Relaxed structures from a DFT study of an adlayer of Cp on Al-terminated θ-CuAl2(001)

They can include metastable forms and reference structures, such as a clean host or a free molecule. Learned potentials proposed many of the starting structures, and made any amorphous part.

A slab (Al80C45Cu30H45), relaxed in rev-vdW-DF2 with the first 60 atoms held:
200
Lattice="13.5152 0 0 0 13.5152 0 0 0 25" pbc="T T F"
Al 2.275 0.068 6
Al 5.474 0.428 6
Al 13.447 2.275 6
Al 3.131 2.635 6
Al 7.681 2.771 6
Al 10.88 3.131 6
Al 5.338 4.978 6
Al 8.537 5.338 6
Al 13.087 5.474 6
Al 2.771 5.834 6
Al 10.744 7.681 6
Al 0.428 8.041 6
Al 4.978 8.177 6
Al 8.177 8.537 6
Al 2.635 10.384 6
Al 5.834 10.744 6
Al 10.384 10.88 6
Al 0.068 11.24 6
Al 8.041 13.087 6
Al 11.24 13.447 6
Cu 0 0 7.218
Cu 9.461 1.352 7.218
Cu 5.406 2.703 7.218
Cu 1.352 4.055 7.218
Cu 10.812 5.406 7.218
Cu 6.758 6.758 7.218
Cu 2.703 8.109 7.218
Cu 12.164 9.461 7.218
Cu 8.109 10.812 7.218
Cu 4.055 12.164 7.218
Al 3.987 0.924 8.435
Al 7.186 1.284 8.435
Al 11.736 1.419 8.435
Al 1.419 1.779 8.435
Al 9.393 3.627 8.435
Al 12.591 3.987 8.435
Al 3.627 4.122 8.435
Al 6.826 4.482 8.435
Al 1.284 6.33 8.435
Al 4.482 6.69 8.435
Al 9.033 6.826 8.435
Al 12.232 7.186 8.435
Al 6.69 9.033 8.435
Al 9.889 9.393 8.435
Al 0.924 9.529 8.435
Al 4.122 9.889 8.435
Al 12.096 11.736 8.435
Al 1.779 12.096 8.435
Al 6.33 12.232 8.435
Al 9.529 12.591 8.435
Cu 0 0 9.653
Cu 9.461 1.352 9.653
Cu 5.406 2.703 9.653
Cu 1.352 4.055 9.653
Cu 10.812 5.406 9.653
Cu 6.758 6.758 9.653
Cu 2.703 8.109 9.653
Cu 12.164 9.461 9.653
Cu 8.109 10.812 9.653
Cu 4.055 12.164 9.653
Al 13.377 2.265 10.726
Al 13.088 5.516 10.73
Al 8.294 8.53 10.725
Al 5.498 0.423 10.834
Al 10.848 3.112 10.805
Al 5.319 4.987 10.805
Al 8.54 5.252 10.824
Al 0.459 8.08 10.822
Al 5.009 8.22 10.841
Al 2.608 10.407 10.814
Al 0.058 11.223 10.79
Al 2.268 0.006 10.948
Al 3.114 2.594 10.89
Al 2.798 5.825 10.905
Al 10.849 7.658 10.899
Al 10.428 10.827 10.939
Al 8.03 13.114 10.869
Al 11.243 13.433 10.888
Al 7.661 2.688 10.956
Al 5.875 10.804 10.964
Cu 5.342 2.733 12.107
Cu 1.355 4.078 12.082
Cu 10.815 5.365 12.107
Cu 6.843 6.795 12.06
Cu 2.704 8.06 12.1
Cu 8.132 10.859 12.118
Cu 13.474 13.432 12.126
Cu 9.517 1.336 12.191
Cu 12.257 9.308 12.236
Cu 4.094 12.171 12.224
Al 12.604 3.829 12.939
Al 1.309 1.791 12.989
Al 6.821 4.532 13.014
Al 0.902 6.402 12.968
Al 9.147 6.947 12.98
Al 4.168 9.834 13.039
Al 9.644 12.573 13.078
Al 4.661 6.78 13.175
Al 3.545 4.163 13.283
Al 7.297 8.891 13.259
Al 4.429 0.833 13.358
Al 7.256 1.424 13.431
Al 9.929 3.435 13.404
Al 10.039 9.509 13.438
Al 12.891 11.353 13.393
Al 1.942 12.202 13.533
Al 6.427 12.257 13.541
Al 11.867 1.274 13.593
Al 1.163 9.272 13.573
Al 11.901 7.011 13.694
C 2.056 1.262 14.766
C 7.534 3.983 14.796
C 5.02 9.095 14.751
C 10.464 11.913 14.802
H 2.907 5.714 14.969
C 3.525 1.398 15.15
C 6.49 9.238 15.098
C 11.966 11.8 15.114
H 3.917 2.418 15.233
C 7.085 2.573 15.222
C 9.029 3.968 15.157
C 4.704 7.674 15.154
C 9.949 10.53 15.249
C 3.117 4.681 15.296
H 9.465 4.963 15.32
H 6.874 10.236 15.325
H 12.434 12.769 15.315
C 1.689 13.418 15.34
H 1.499 2.024 15.369
H 6.01 2.474 15.427
H 3.662 7.453 15.411
H 4.42 9.758 15.419
H 10.507 1.614 15.471
H 12.238 3.67 15.518
H 7.083 4.725 15.497
H 8.881 10.515 15.503
H 10.057 12.661 15.519
H 0.625 13.242 15.535
H 5.76 13.423 15.478
C 1.018 8.927 15.628
H 13.459 9.18 15.588
C 11.585 1.49 15.699
C 11.473 7.09 15.741
H 9.396 7.995 15.677
C 6.181 12.428 15.687
H 0.982 4.156 15.835
H 5.322 4.762 15.797
H 0.904 6.684 15.91
H 12.042 8.028 15.865
C 6.775 8.186 16.047
H 8.334 13.069 16.007
C 12.261 2.744 16.09
C 2.033 4.133 16.116
C 4.324 4.489 16.112
C 5.744 7.285 16.082
C 10.054 7.254 16.115
C 1.343 7.628 16.214
C 7.975 2.261 16.345
C 9.078 3.061 16.317
C 12.012 10.886 16.269
H 1.778 10.96 16.254
C 7.494 12.471 16.349
C 3.652 0.597 16.359
C 1.826 9.885 16.392
C 10.856 10.181 16.358
H 4.296 11.42 16.435
C 2.595 13.253 16.466
C 5.354 11.608 16.58
H 12.971 5.669 16.719
C 11.95 6.032 16.656
H 5.696 6.424 16.742
H 7.673 8.137 16.659
C 11.746 0.637 16.896
H 9.899 3.029 17.032
H 12.858 10.809 16.953
H 4.477 0.667 17.066
H 7.783 1.482 17.083
C 9.742 6.389 17.13
H 10.627 9.447 17.13
H 11.278 13.184 17.05
C 2.285 7.797 17.2
C 12.817 2.604 17.332
C 2.562 3.636 17.282
C 3.988 3.841 17.271
C 2.588 9.202 17.309
H 2.45 12.552 17.287
C 10.922 5.633 17.466
C 7.461 11.682 17.47
H 8.764 6.262 17.596
C 6.124 11.155 17.619
C 12.492 1.295 17.835
H 2.743 6.999 17.786
H 13.372 3.37 17.872
H 4.682 3.505 18.042
H 3.305 9.638 18.005
H 2.014 3.138 18.08
H 8.298 11.49 18.142
H 10.981 4.866 18.237
H 5.795 10.495 18.423
H 12.771 0.904 18.814

A slab (Al80C45Cu30H45), relaxed in rev-vdW-DF2 with the first 60 atoms held:
200
Lattice="13.5152 0 0 0 13.5152 0 0 0 25" pbc="T T F"
Al 2.275 0.068 6
Al 5.474 0.428 6
Al 13.447 2.275 6
Al 3.131 2.635 6
Al 7.681 2.771 6
Al 10.88 3.131 6
Al 5.338 4.978 6
Al 8.537 5.338 6
Al 13.087 5.474 6
Al 2.771 5.834 6
Al 10.744 7.681 6
Al 0.428 8.041 6
Al 4.978 8.177 6
Al 8.177 8.537 6
Al 2.635 10.384 6
Al 5.834 10.744 6
Al 10.384 10.88 6
Al 0.068 11.24 6
Al 8.041 13.087 6
Al 11.24 13.447 6
Cu 0 0 7.218
Cu 9.461 1.352 7.218
Cu 5.406 2.703 7.218
Cu 1.352 4.055 7.218
Cu 10.812 5.406 7.218
Cu 6.758 6.758 7.218
Cu 2.703 8.109 7.218
Cu 12.164 9.461 7.218
Cu 8.109 10.812 7.218
Cu 4.055 12.164 7.218
Al 3.987 0.924 8.435
Al 7.186 1.284 8.435
Al 11.736 1.419 8.435
Al 1.419 1.779 8.435
Al 9.393 3.627 8.435
Al 12.591 3.987 8.435
Al 3.627 4.122 8.435
Al 6.826 4.482 8.435
Al 1.284 6.33 8.435
Al 4.482 6.69 8.435
Al 9.033 6.826 8.435
Al 12.232 7.186 8.435
Al 6.69 9.033 8.435
Al 9.889 9.393 8.435
Al 0.924 9.529 8.435
Al 4.122 9.889 8.435
Al 12.096 11.736 8.435
Al 1.779 12.096 8.435
Al 6.33 12.232 8.435
Al 9.529 12.591 8.435
Cu 0 0 9.653
Cu 9.461 1.352 9.653
Cu 5.406 2.703 9.653
Cu 1.352 4.055 9.653
Cu 10.812 5.406 9.653
Cu 6.758 6.758 9.653
Cu 2.703 8.109 9.653
Cu 12.164 9.461 9.653
Cu 8.109 10.812 9.653
Cu 4.055 12.164 9.653
Al 8.248 8.531 10.743
Al 5.482 0.408 10.797
Al 13.424 2.262 10.77
Al 7.662 2.754 10.821
Al 10.923 3.088 10.783
Al 5.321 4.984 10.751
Al 8.499 5.311 10.808
Al 13.076 5.505 10.759
Al 0.435 8.086 10.823
Al 2.597 10.415 10.809
Al 0.047 11.244 10.817
Al 8.02 13.08 10.787
Al 2.265 0.034 10.938
Al 3.142 2.662 10.936
Al 2.799 5.831 10.895
Al 10.82 7.682 10.894
Al 4.975 8.193 10.903
Al 10.418 10.838 10.934
Al 11.259 13.426 10.892
Al 5.839 10.756 10.953
Cu 9.517 1.32 12.122
Cu 5.393 2.708 12.103
Cu 1.336 4.103 12.106
Cu 10.784 5.378 12.102
Cu 6.75 6.743 12.112
Cu 2.661 8.09 12.114
Cu 8.101 10.838 12.113
Cu 12.24 9.371 12.248
Cu 4.074 12.18 12.195
Cu 13.462 13.484 12.156
Al 9.223 3.635 12.893
Al 7.173 1.116 12.99
Al 1.37 1.809 12.983
Al 12.509 3.809 12.991
Al 0.891 6.43 12.965
Al 9.11 6.973 12.962
Al 9.61 12.564 13.049
Al 4.05 9.894 13.122
Al 6.072 4.647 13.324
Al 4.528 6.851 13.311
Al 7.221 8.883 13.264
Al 4.407 0.844 13.352
Al 10.006 9.52 13.418
Al 12.846 11.44 13.439
Al 1.95 12.211 13.527
Al 11.607 1.369 13.644
Al 3.306 4.385 13.591
Al 11.89 7.053 13.628
Al 1.081 9.273 13.613
Al 6.331 12.132 13.552
C 2.166 1.293 14.736
C 4.928 9.202 14.84
C 10.399 11.915 14.803
C 8.536 3.822 14.866
C 7.354 4.649 15.141
C 6.432 9.273 15.098
C 3.627 1.463 15.166
H 8.842 1.643 15.247
H 3.981 2.502 15.242
H 9.51 4.24 15.17
H 7.382 5.733 15.245
H 2.381 5.865 15.162
C 4.578 7.768 15.213
C 11.884 11.931 15.175
H 1.624 2.048 15.349
C 8.17 2.49 15.291
H 0.513 3.977 15.285
C 9.948 10.524 15.259
C 1.809 13.427 15.279
H 6.847 10.252 15.354
H 12.295 12.93 15.379
H 5.498 13.31 15.386
H 4.404 9.878 15.549
H 8.881 10.452 15.511
H 9.938 12.657 15.492
H 0.738 13.281 15.475
H 10.849 2.668 15.557
C 2.575 4.846 15.555
H 3.547 7.597 15.552
H 13.346 9.28 15.603
H 8.166 13.259 15.616
C 6.365 3.808 15.697
C 11.451 6.974 15.671
C 0.902 9.021 15.686
C 6.073 12.42 15.673
C 11.237 1.673 15.818
H 13.433 2.154 15.799
C 6.864 2.482 15.755
H 9.445 8.008 15.842
H 12.095 7.824 15.945
C 1.363 4.122 15.95
C 6.712 8.199 16.038
H 6.329 1.614 16.13
H 5.385 4.116 16.059
C 10.044 7.133 16.07
C 5.659 7.337 16.096
H 1.702 11.095 16.092
C 7.442 12.648 16.144
C 12.623 1.624 16.278
H 12.851 5.28 16.266
C 11.849 5.695 16.281
H 0.693 6.834 16.269
C 10.88 10.19 16.343
C 11.976 10.996 16.299
C 3.701 0.675 16.401
C 1.174 7.792 16.436
C 1.714 10.045 16.358
C 2.678 13.295 16.451
H 7.636 8.101 16.605
H 5.661 6.444 16.715
C 5.455 11.624 16.731
C 10.499 0.908 16.828
C 3.387 4.851 16.778
C 9.661 6.059 16.833
H 4.404 11.361 16.768
H 9.42 0.827 16.924
H 4.282 5.435 16.929
C 10.779 5.156 16.953
H 12.819 10.956 16.989
H 10.711 9.407 17.081
H 4.482 0.769 17.156
C 1.49 3.673 17.243
H 8.68 5.9 17.28
C 7.645 11.951 17.309
H 2.522 12.582 17.262
C 12.714 0.818 17.39
C 2.094 8.06 17.421
C 2.435 9.457 17.369
H 10.781 4.218 17.51
C 11.392 0.389 17.739
C 6.398 11.329 17.684
H 0.765 3.074 17.79
C 2.755 4.125 17.753
H 0.117 0.552 17.915
H 8.585 11.877 17.857
H 3.143 9.953 18.034
H 2.5 7.333 18.124
H 6.239 10.728 18.578
H 11.134 13.275 18.591
H 3.13 3.942 18.76

A slab (Al80C45Cu30H45), relaxed in rev-vdW-DF2 with the first 60 atoms held:
200
Lattice="13.5152 0 0 0 13.5152 0 0 0 25" pbc="T T F"
Al 2.275 0.068 6
Al 5.474 0.428 6
Al 13.447 2.275 6
Al 3.131 2.635 6
Al 7.681 2.771 6
Al 10.88 3.131 6
Al 5.338 4.978 6
Al 8.537 5.338 6
Al 13.087 5.474 6
Al 2.771 5.834 6
Al 10.744 7.681 6
Al 0.428 8.041 6
Al 4.978 8.177 6
Al 8.177 8.537 6
Al 2.635 10.384 6
Al 5.834 10.744 6
Al 10.384 10.88 6
Al 0.068 11.24 6
Al 8.041 13.087 6
Al 11.24 13.447 6
Cu 0 0 7.218
Cu 9.461 1.352 7.218
Cu 5.406 2.703 7.218
Cu 1.352 4.055 7.218
Cu 10.812 5.406 7.218
Cu 6.758 6.758 7.218
Cu 2.703 8.109 7.218
Cu 12.164 9.461 7.218
Cu 8.109 10.812 7.218
Cu 4.055 12.164 7.218
Al 3.987 0.924 8.435
Al 7.186 1.284 8.435
Al 11.736 1.419 8.435
Al 1.419 1.779 8.435
Al 9.393 3.627 8.435
Al 12.591 3.987 8.435
Al 3.627 4.122 8.435
Al 6.826 4.482 8.435
Al 1.284 6.33 8.435
Al 4.482 6.69 8.435
Al 9.033 6.826 8.435
Al 12.232 7.186 8.435
Al 6.69 9.033 8.435
Al 9.889 9.393 8.435
Al 0.924 9.529 8.435
Al 4.122 9.889 8.435
Al 12.096 11.736 8.435
Al 1.779 12.096 8.435
Al 6.33 12.232 8.435
Al 9.529 12.591 8.435
Cu 0 0 9.653
Cu 9.461 1.352 9.653
Cu 5.406 2.703 9.653
Cu 1.352 4.055 9.653
Cu 10.812 5.406 9.653
Cu 6.758 6.758 9.653
Cu 2.703 8.109 9.653
Cu 12.164 9.461 9.653
Cu 8.109 10.812 9.653
Cu 4.055 12.164 9.653
Al 5.282 4.984 10.708
Al 8.284 8.537 10.713
Al 2.561 10.384 10.66
Al 5.492 0.436 10.776
Al 13.452 2.259 10.792
Al 10.888 3.103 10.835
Al 13.084 5.497 10.758
Al 0.423 8.055 10.831
Al 5.004 8.247 10.801
Al 0.007 11.24 10.809
Al 2.278 0.076 10.898
Al 3.087 2.619 10.942
Al 8.507 5.249 10.861
Al 2.765 5.814 10.862
Al 10.828 7.675 10.893
Al 8.023 13.124 10.869
Al 11.231 13.431 10.88
Al 7.645 2.714 10.966
Al 5.896 10.812 10.958
Al 10.416 10.828 10.961
Cu 6.79 6.827 12.048
Cu 5.305 2.723 12.081
Cu 1.367 4.06 12.146
Cu 10.768 5.4 12.098
Cu 2.656 8.078 12.094
Cu 9.501 1.368 12.215
Cu 12.217 9.343 12.248
Cu 8.124 10.883 12.152
Cu 4.15 12.178 12.179
Cu 13.445 13.496 12.152
Al 1.845 11.643 12.89
Al 12.518 3.954 13.038
Al 0.945 6.37 12.99
Al 4.526 6.669 12.984
Al 9.097 7 12.959
Al 4.159 9.817 12.955
Al 6.489 4.632 13.069
Al 9.639 12.593 13.086
Al 7.19 8.927 13.212
Al 4.59 0.773 13.348
Al 9.611 3.587 13.32
Al 7.246 1.484 13.449
Al 0.896 1.98 13.358
Al 3.561 4.199 13.4
Al 12.787 11.415 13.434
Al 10.006 9.514 13.47
Al 11.677 1.364 13.639
Al 11.895 7.068 13.614
Al 0.995 9.109 13.629
Al 6.466 12.287 13.603
H 2.162 0.296 13.667
C 2.152 0.902 14.614
C 7.238 4.077 14.808
C 4.968 9.247 14.85
C 10.446 11.922 14.816
H 3.818 2.389 14.969
C 3.513 1.337 15.075
C 8.739 4.134 15.12
C 6.893 2.631 15.203
H 3.164 5.61 15.233
C 4.465 7.95 15.235
C 6.417 9.214 15.165
C 11.94 11.948 15.185
H 9.145 5.147 15.256
H 3.405 7.7 15.277
H 4.416 10.117 15.252
C 10.005 10.523 15.281
H 5.826 2.456 15.398
H 0.953 4.195 15.441
H 6.978 10.115 15.428
H 12.323 12.959 15.383
H 11.062 2.68 15.491
C 3.185 4.533 15.489
H 9.983 12.668 15.494
H 6.76 4.752 15.555
H 8.943 10.478 15.568
H 0.739 12.995 15.597
H 5.964 13.496 15.595
C 1.638 0.083 15.678
C 11.474 1.687 15.745
C 11.579 6.989 15.665
C 0.997 9.006 15.705
H 13.437 9.276 15.715
C 5.506 7.198 15.793
C 6.682 7.959 15.772
C 6.207 12.441 15.792
H 12.233 7.857 15.862
H 0.114 2.342 16.05
C 1.881 4.078 15.997
H 13.073 5.321 16.118
H 7.649 7.626 16.145
H 9.601 8.012 16.094
H 1.813 11.089 16.105
H 5.402 6.202 16.207
C 7.784 2.394 16.342
C 8.836 3.255 16.3
C 12.094 5.754 16.295
H 0.855 6.8 16.264
C 10.258 7.173 16.3
C 12.028 11.031 16.333
H 8.405 12.71 16.275
C 3.629 0.861 16.418
C 12.784 1.768 16.413
C 1.303 7.771 16.448
C 1.819 10.034 16.369
C 10.94 10.225 16.387
H 4.139 11.717 16.375
C 7.459 12.247 16.532
H 9.587 0.748 16.564
C 4.12 4.218 16.591
H 5.193 4.384 16.592
C 5.204 11.728 16.589
C 10.652 0.903 16.674
C 2.505 0.104 16.765
H 9.659 3.26 17.007
H 12.868 11.008 17.03
H 4.456 1.102 17.085
H 7.636 1.608 17.086
H 10.776 9.46 17.143
C 2.034 3.539 17.246
C 11.184 5.29 17.204
C 10.043 6.176 17.213
C 2.22 8.047 17.427
C 2.539 9.453 17.379
C 12.747 1.03 17.569
C 3.428 3.631 17.613
C 5.826 11.108 17.646
C 7.231 11.425 17.607
C 11.418 0.495 17.733
H 2.349 13.113 17.718
H 11.316 4.41 17.834
H 9.154 6.049 17.832
H 1.247 3.117 17.868
H 3.236 9.961 18.043
H 2.652 7.32 18.116
H 0.062 0.879 18.259
H 7.981 11.074 18.316
H 5.354 10.468 18.39
H 3.856 3.274 18.55
H 11.084 13.387 18.562

A slab (Al80C45Cu30H45), relaxed in rev-vdW-DF2 with the first 60 atoms held:
200
Lattice="13.5152 0 0 0 13.5152 0 0 0 25" pbc="T T F"
Al 2.275 0.068 6
Al 5.474 0.428 6
Al 13.447 2.275 6
Al 3.131 2.635 6
Al 7.681 2.771 6
Al 10.88 3.131 6
Al 5.338 4.978 6
Al 8.537 5.338 6
Al 13.087 5.474 6
Al 2.771 5.834 6
Al 10.744 7.681 6
Al 0.428 8.041 6
Al 4.978 8.177 6
Al 8.177 8.537 6
Al 2.635 10.384 6
Al 5.834 10.744 6
Al 10.384 10.88 6
Al 0.068 11.24 6
Al 8.041 13.087 6
Al 11.24 13.447 6
Cu 0 0 7.218
Cu 9.461 1.352 7.218
Cu 5.406 2.703 7.218
Cu 1.352 4.055 7.218
Cu 10.812 5.406 7.218
Cu 6.758 6.758 7.218
Cu 2.703 8.109 7.218
Cu 12.164 9.461 7.218
Cu 8.109 10.812 7.218
Cu 4.055 12.164 7.218
Al 3.987 0.924 8.435
Al 7.186 1.284 8.435
Al 11.736 1.419 8.435
Al 1.419 1.779 8.435
Al 9.393 3.627 8.435
Al 12.591 3.987 8.435
Al 3.627 4.122 8.435
Al 6.826 4.482 8.435
Al 1.284 6.33 8.435
Al 4.482 6.69 8.435
Al 9.033 6.826 8.435
Al 12.232 7.186 8.435
Al 6.69 9.033 8.435
Al 9.889 9.393 8.435
Al 0.924 9.529 8.435
Al 4.122 9.889 8.435
Al 12.096 11.736 8.435
Al 1.779 12.096 8.435
Al 6.33 12.232 8.435
Al 9.529 12.591 8.435
Cu 0 0 9.653
Cu 9.461 1.352 9.653
Cu 5.406 2.703 9.653
Cu 1.352 4.055 9.653
Cu 10.812 5.406 9.653
Cu 6.758 6.758 9.653
Cu 2.703 8.109 9.653
Cu 12.164 9.461 9.653
Cu 8.109 10.812 9.653
Cu 4.055 12.164 9.653
Al 5.457 0.428 10.819
Al 13.398 2.307 10.823
Al 10.888 3.139 10.835
Al 5.35 4.973 10.787
Al 13.077 5.492 10.788
Al 10.783 7.695 10.834
Al 0.434 8.018 10.812
Al 8.23 8.553 10.758
Al 2.626 10.376 10.819
Al 10.361 10.866 10.826
Al 0.111 11.223 10.837
Al 8.06 13.083 10.838
Al 11.21 13.409 10.754
Al 2.297 0.046 10.928
Al 3.128 2.678 10.897
Al 7.685 2.821 10.867
Al 8.53 5.336 10.916
Al 2.785 5.827 10.913
Al 4.965 8.172 10.859
Al 5.84 10.82 10.912
Cu 9.473 1.383 12.133
Cu 5.38 2.733 12.13
Cu 1.295 4.177 12.118
Cu 10.825 5.472 12.133
Cu 6.745 6.785 12.126
Cu 12.157 9.474 12.085
Cu 0.042 13.465 12.087
Cu 2.71 8.023 12.159
Cu 8.145 10.929 12.225
Cu 4.027 12.211 12.226
Al 7.164 1.048 12.948
Al 1.467 1.784 12.94
Al 11.888 11.81 12.947
Al 9.062 7.114 12.979
Al 6.667 9.108 12.976
Al 4.107 9.871 13.048
Al 0.88 9.41 13.132
Al 11.78 1.186 13.173
Al 3.553 4.183 13.341
Al 10.007 3.523 13.358
Al 6.165 4.76 13.384
Al 12.023 7.354 13.415
Al 9.96 9.59 13.352
Al 1.696 11.928 13.388
Al 4.531 0.831 13.502
Al 12.786 4.599 13.486
Al 1.268 6.5 13.575
Al 4.572 7.011 13.602
Al 6.267 12.032 13.615
Al 9.409 12.752 13.598
H 7.921 3.431 14.046
C 2.316 1.944 14.74
C 7.389 4.022 14.836
C 11.426 1.777 15.144
C 10.855 3.188 15.143
C 2.669 3.401 15.06
H 1.79 4.053 15.113
H 8.731 5.806 15.118
H 1.431 13.463 15.215
H 10.698 0.983 15.341
C 3.54 1.177 15.274
H 6.135 7.661 15.279
H 11.781 10.109 15.316
H 4.856 11.181 15.285
H 1.456 1.7 15.407
C 12.101 4.024 15.434
C 11.078 9.286 15.432
C 1.304 12.387 15.382
H 12.547 12.471 15.393
H 2.903 6.547 15.482
C 11.477 7.894 15.482
H 1.834 9.022 15.511
H 3.34 0.146 15.579
H 6.134 2.333 15.632
C 8.149 5.019 15.583
C 1.826 6.739 15.608
C 5.104 7.412 15.598
C 5.861 11.517 15.604
H 8.307 11.998 15.599
H 12.506 7.634 15.748
H 6.904 9.501 15.719
C 9.067 12.802 15.655
H 7.643 1.038 15.755
C 9.734 9.365 15.842
C 13.46 12.06 15.826
C 6.766 3.183 15.858
H 11.961 5.028 15.853
C 12.59 1.829 16.013
H 10.113 3.293 15.959
C 10.358 7.183 16.025
C 1.425 8.113 15.951
H 9.151 10.27 15.971
H 4.27 9.48 16.093
C 8.51 0.543 16.175
C 12.975 3.125 16.186
H 5.507 5.258 16.21
C 9.292 8.057 16.195
C 6.685 10.45 16.2
C 3.489 3.291 16.269
H 10.363 6.128 16.281
H 13.08 0.954 16.442
C 3.995 2.036 16.382
C 4.439 8.454 16.402
C 2.176 11.79 16.404
H 3.261 11.858 16.445
C 5.076 6.219 16.467
H 8.296 7.801 16.555
H 10.786 11.604 16.567
C 10.164 12.491 16.598
H 5.26 13.475 16.58
C 1.218 5.921 16.655
C 5.8 12.542 16.661
H 0.315 3.432 16.781
H 1.426 4.871 16.808
H 3.697 4.118 16.944
C 7.938 4.831 16.924
C 0.59 8.069 17.05
C 0.016 11.324 16.984
C 7.08 3.683 17.094
H 4.664 1.716 17.182
C 9.216 0.946 17.277
C 1.4 11.152 17.337
C 7.094 10.832 17.449
C 0.469 6.713 17.49
H 0.103 8.918 17.518
C 10.237 13.479 17.544
C 4.442 6.531 17.638
C 4.045 7.917 17.596
H 12.683 10.966 17.568
H 8.31 5.46 17.732
C 6.537 12.13 17.737
H 9.039 1.852 17.855
H 6.718 3.304 18.05
H 7.738 10.261 18.118
H 1.77 10.604 18.202
H 10.962 0.012 18.357
H 13.41 6.376 18.353
H 3.496 8.438 18.38
H 4.251 5.851 18.469
H 6.707 12.696 18.652
